Relaxed structures: Im-3m Na(100) on Pm-3m VIr3(100)

4 cells of Na(100) on 5 of VIr3(100), with [010] along [012]; the film is strained by +1.6% and +1.6% in the plane and −1.5% along its normal. The learned potential PET-MAD placed the film on the substrate, for up to three pairs of terminations. DFT then relaxed up to 6 Å on each side of the interface, with the rest of the substrate held and the rest of the film rigid, and the same atoms of each slab alone.

The interface (Ir60Na24V20), relaxed in r2SCAN+rVV10:
104
Lattice="3.7997 7.5993 0 -7.5993 3.7997 0 0 0 38.4" pbc="T T F"
Ir -1.899 1.896 6.914
Ir -5.699 5.696 6.914
Ir -1.899 5.696 6.914
Ir 1.901 5.696 6.914
Ir -1.899 9.495 6.914
V -7.593 3.798 7.024
V -3.793 3.798 7.024
V 0.007 3.798 7.024
V -3.793 7.598 7.024
V 0.007 7.598 7.024
Ir 0.001 1.897 8.787
Ir -5.699 3.798 8.787
Ir -1.899 3.798 8.787
Ir -3.799 5.696 8.787
Ir 0.001 5.696 8.787
Ir -5.699 7.598 8.787
Ir -1.899 7.598 8.787
Ir 1.9 7.598 8.787
Ir -3.798 9.496 8.787
Ir 0.001 9.496 8.787
Ir -1.902 1.898 10.709
Ir -5.701 5.697 10.709
Ir -1.902 5.697 10.709
Ir 1.898 5.697 10.709
Ir -1.902 9.497 10.709
V -7.596 3.798 10.792
V -3.796 3.798 10.792
V 0.003 3.798 10.792
V -3.796 7.597 10.792
V 0.003 7.597 10.792
Ir -3.8 1.9 12.621
Ir 0 1.9 12.621
Ir -5.7 3.8 12.621
Ir -1.9 3.8 12.621
Ir 1.9 3.8 12.621
Ir -3.8 5.7 12.621
Ir 0 5.7 12.621
Ir -1.9 7.599 12.621
Ir 1.9 7.599 12.621
Ir -3.8 9.499 12.621
V 0 0 14.521
Ir -1.9 1.9 14.521
V -3.8 3.8 14.521
V 0 3.8 14.521
Ir -5.699 5.699 14.521
Ir -1.9 5.7 14.521
Ir 1.9 5.7 14.521
V -3.8 7.599 14.521
V 0 7.599 14.521
Ir -1.9 9.499 14.521
Ir -3.8 1.9 16.388
Ir -0.001 1.9 16.39
Ir -5.699 3.801 16.39
Ir -1.9 3.799 16.387
Ir 1.9 3.8 16.389
Ir -3.8 5.7 16.387
Ir 0.001 5.7 16.387
Ir -1.9 7.601 16.387
Ir 1.899 7.598 16.39
Ir -3.799 9.499 16.39
Ir -1.91 1.899 18.294
Ir -5.699 5.71 18.295
Ir -1.9 5.7 18.288
Ir 1.899 5.69 18.295
Ir -1.891 9.501 18.294
V 0 0.001 18.424
V -3.801 3.791 18.426
V 0.009 3.801 18.427
V -3.81 7.599 18.427
V 0.001 7.609 18.426
Ir -0.007 1.906 20.105
Ir -5.697 3.807 20.108
Ir -1.892 3.8 20.102
Ir -3.798 5.69 20.106
Ir -0.003 5.711 20.107
Ir -1.908 7.6 20.101
Ir 1.897 7.593 20.108
Ir -3.793 9.494 20.105
Ir -3.801 1.901 20.151
Ir 1.899 3.8 20.154
Na -3.501 3.925 22.471
Na -0.295 4.193 22.52
Na -6.008 5.564 22.523
Na 2.198 5.848 22.518
Na -3.522 7.224 22.509
Na -0.309 7.487 22.476
Na -1.592 1.503 22.561
Na -2.225 9.914 22.57
Na -0.019 0.029 25.506
Na -3.813 1.928 25.541
Na 1.887 3.827 25.542
Na -1.92 5.728 25.471
Na -0.968 2.879 27.684
Na -4.768 4.779 27.684
Na 0.932 6.679 27.684
Na -2.868 8.578 27.684
Na -0.03 0.014 29.735
Na -3.83 1.914 29.735
Na 1.87 3.814 29.735
Na -1.93 5.714 29.735
Na -0.98 2.868 31.793
Na -4.779 4.768 31.793
Na 0.92 6.668 31.793
Na -2.88 8.568 31.793

The strained slab of Im-3m Na(100) alone (Na24), relaxed in r2SCAN+rVV10:
24
Lattice="3.7997 7.5993 0 -7.5993 3.7997 0 0 0 24" pbc="T T F"
Na -0.021 0.045 6.595
Na -3.821 1.945 6.595
Na 1.879 3.845 6.595
Na -1.921 5.745 6.595
Na -0.973 2.894 8.705
Na -4.773 4.794 8.705
Na 0.926 6.694 8.705
Na -2.873 8.594 8.705
Na -0.025 0.044 10.849
Na -3.825 1.944 10.849
Na 1.875 3.843 10.849
Na -1.925 5.743 10.849
Na -0.976 2.893 13.029
Na -4.775 4.793 13.029
Na 0.924 6.693 13.029
Na -2.875 8.593 13.029
Na -0.038 0.029 15.079
Na -3.837 1.928 15.079
Na 1.862 3.828 15.079
Na -1.938 5.728 15.079
Na -0.987 2.882 17.138
Na -4.787 4.782 17.138
Na 0.912 6.682 17.138
Na -2.887 8.582 17.138

The interface (Ir60Na24V20), relaxed in r2SCAN+rVV10:
104
Lattice="3.7997 7.5993 0 -7.5993 3.7997 0 0 0 38.4" pbc="T T F"
Ir -3.798 1.901 6.915
Ir 0.002 1.901 6.915
Ir -5.693 3.799 6.916
Ir -1.894 3.799 6.916
Ir -3.798 5.701 6.915
Ir 0.002 5.701 6.915
Ir -5.693 7.599 6.916
Ir -1.894 7.599 6.916
Ir 1.906 7.599 6.916
Ir -3.798 9.5 6.915
V -7.594 3.8 8.634
V -3.795 3.8 8.634
V 0.005 3.8 8.634
V -3.795 7.6 8.634
V 0.005 7.6 8.634
Ir -1.901 1.899 8.699
Ir -5.701 5.699 8.699
Ir -1.901 5.699 8.699
Ir 1.898 5.699 8.699
Ir -1.901 9.498 8.699
Ir -3.8 1.899 10.623
Ir 0 1.9 10.623
Ir -5.7 3.8 10.623
Ir -1.9 3.8 10.623
Ir 1.899 3.8 10.623
Ir -3.8 5.699 10.623
Ir 0 5.699 10.623
Ir -1.9 7.6 10.623
Ir 1.899 7.6 10.623
Ir -3.799 9.499 10.623
V 0 0 12.499
Ir -1.9 1.9 12.499
V -3.8 3.8 12.499
V 0 3.8 12.499
Ir -5.699 5.699 12.499
Ir -1.9 5.7 12.499
Ir 1.9 5.7 12.499
V -3.8 7.599 12.499
V 0 7.599 12.499
Ir -1.9 9.499 12.499
Ir -3.8 1.9 14.399
Ir 0 1.9 14.399
Ir -5.7 3.8 14.399
Ir -1.9 3.8 14.399
Ir 1.9 3.8 14.399
Ir -3.8 5.7 14.399
Ir 0 5.7 14.399
Ir -1.9 7.599 14.399
Ir 1.9 7.599 14.399
Ir -3.8 9.499 14.399
V 0 0 16.236
V -3.8 3.799 16.237
V 0.001 3.798 16.238
V -3.799 7.601 16.237
V 0.002 7.6 16.237
Ir -1.899 1.901 16.291
Ir -5.699 5.699 16.291
Ir -1.9 5.7 16.291
Ir 1.898 5.701 16.291
Ir -1.902 9.498 16.291
Ir -3.8 1.9 18.233
Ir 0.003 1.897 18.227
Ir -5.703 3.799 18.226
Ir -1.902 3.805 18.232
Ir 1.899 3.8 18.235
Ir -3.795 5.7 18.231
Ir -0.006 5.698 18.231
Ir -1.899 7.594 18.232
Ir 1.903 7.6 18.226
Ir -3.803 9.501 18.227
V -3.813 3.801 19.945
V -0.005 3.789 19.939
V -3.794 7.609 19.939
V 0.013 7.598 19.945
V 3.799 7.599 19.995
Ir -1.885 1.904 20.09
Ir -5.688 5.685 20.096
Ir -1.901 5.7 20.138
Ir 1.887 5.714 20.096
Ir -1.914 9.495 20.089
Na 0.069 5.393 22.547
Na -3.882 5.989 22.544
Na 0.478 2.253 22.617
Na -2.355 3.387 22.616
Na -5.627 3.471 22.57
Na 1.815 7.91 22.563
Na -1.463 7.988 22.606
Na -4.296 9.124 22.626
Na 1.884 3.776 25.566
Na -1.915 5.682 25.576
Na 3.783 7.58 25.582
Na -0.016 9.476 25.565
Na -0.967 2.828 27.716
Na -4.766 4.727 27.716
Na 0.933 6.627 27.716
Na -2.867 8.527 27.716
Na 1.871 3.763 29.767
Na -1.929 5.662 29.767
Na 3.771 7.562 29.767
Na -0.029 9.462 29.767
Na -0.979 2.817 31.825
Na -4.778 4.717 31.825
Na 0.921 6.616 31.825
Na -2.878 8.516 31.825
